Relaxed structures: F-43m CdSe(110) on F-43m GaSb(110)

1 cell of CdSe(110) on 1 of GaSb(110), with [1-10] along [1-10]; the film is strained by +0.0% and +0.0% in the plane and +0.1% along its normal. The learned potential PET-MAD placed the film on the substrate, for up to three pairs of terminations. DFT then relaxed up to 6 Å on each side of the interface, with the rest of the substrate held and the rest of the film rigid, and the same atoms of each slab alone.

The interface (11 Cd, 11 Ga, 11 Sb and 11 Se atoms), relaxed in r2SCAN+rVV10:
44
Lattice="4.3202 0 0 0 6.1097 0 0 0 60.48" pbc="T T F"
Sb 2.155 1.736 7.341
Ga 4.313 0.458 8.121
Ga 2.165 3.026 9.679
Sb 0.003 4.568 9.807
Ga 0.003 0.015 11.95
Sb 2.163 1.552 11.914
Ga 2.16 3.055 14.095
Sb 0 4.582 14.095
Ga 0 0 16.256
Sb 2.16 1.527 16.256
Ga 2.16 3.055 18.416
Sb 0 4.582 18.416
Ga 0 0 20.576
Sb 2.16 1.527 20.576
Ga 2.16 3.055 22.736
Sb 0 4.582 22.736
Sb 2.158 1.517 24.878
Ga 4.318 6.1 24.911
Ga 2.155 3.036 27.029
Sb 4.315 4.564 27.079
Ga 4.313 0.069 29.187
Sb 2.153 1.566 29.204
Cd 2.153 3.352 31.307
Se 4.313 4.937 31.34
Cd 4.312 0.417 33.489
Se 2.152 1.929 33.552
Cd 2.151 3.467 35.692
Se 4.311 4.986 35.654
Cd 4.309 0.387 37.826
Se 2.149 1.914 37.826
Cd 2.149 3.442 39.989
Se 4.309 4.969 39.989
Cd 4.309 0.387 42.152
Se 2.149 1.914 42.152
Cd 2.149 3.442 44.315
Se 4.309 4.969 44.315
Cd 4.309 0.387 46.477
Se 2.149 1.914 46.477
Cd 2.153 3.48 48.586
Se 4.312 5.014 48.67
Se 2.154 1.928 50.742
Cd 4.316 0.398 50.907
Cd 2.156 3.919 52.406
Se 4.316 5.137 53.135

The strained slab of F-43m CdSe(110) alone (11 Cd and 11 Se atoms), relaxed in r2SCAN+rVV10:
22
Lattice="4.3202 0 0 0 6.1097 0 0 0 35.84" pbc="T T F"
Se 4.312 5.126 6.938
Cd 2.151 3.916 7.67
Cd 4.311 0.401 9.161
Se 2.15 1.929 9.333
Se 4.31 5.014 11.397
Cd 2.151 3.482 11.489
Cd 4.306 0.384 13.593
Se 2.146 1.911 13.593
Cd 2.146 3.439 15.756
Se 4.306 4.966 15.756
Cd 4.306 0.384 17.919
Se 2.146 1.911 17.919
Cd 2.146 3.439 20.081
Se 4.306 4.966 20.081
Cd 4.306 0.384 22.244
Se 2.146 1.911 22.244
Cd 2.15 3.477 24.353
Se 4.309 5.011 24.437
Se 2.151 1.925 26.509
Cd 4.312 0.395 26.674
Cd 2.152 3.916 28.173
Se 4.313 5.134 28.902
